Relaxed structures from a DFT study of gaseous Si(O)MeCl; name: chloro(methyl)oxosilicon

They can include metastable forms and fragments. An ion may have rearranged or come apart. Learned potentials proposed many of the starting structures.

The neutral form of Si(O)MeCl (1 C, 1 Cl, 3 H, 1 O and 1 Si atoms, singlet), relaxed in ωB97X-D3(BJ):
7
pbc="F F F"
Si 0.633 0.762 0.055
O 0.885 1.99 -0.788
C -0.614 -0.568 -0.218
H -1.186 -0.366 -1.123
H -1.287 -0.621 0.641
H -0.113 -1.535 -0.303
Cl 1.682 0.338 1.736

The cation of Si(O)MeCl (1 C, 1 Cl, 3 H, 1 O and 1 Si atoms, charge +1, doublet), relaxed in ωB97X-D3(BJ):
7
pbc="F F F"
Si 0.718 0.542 0.127
O 1.071 1.72 -0.929
C -0.725 -0.513 -0.17
H -1.231 -0.219 -1.093
H -1.408 -0.421 0.681
H -0.39 -1.554 -0.237
Cl 1.966 0.446 1.62

The anion of Si(O)MeCl (1 C, 1 Cl, 3 H, 1 O and 1 Si atoms, charge -1, doublet), relaxed in ωB97X-D3(BJ):
7
pbc="F F F"
Si 0.396 1.033 0.251
O 1.374 1.609 -0.811
C -0.641 -0.479 -0.281
H -1.26 -0.215 -1.144
H -1.283 -0.826 0.533
H 0.037 -1.29 -0.568
Cl 1.377 0.167 2.021
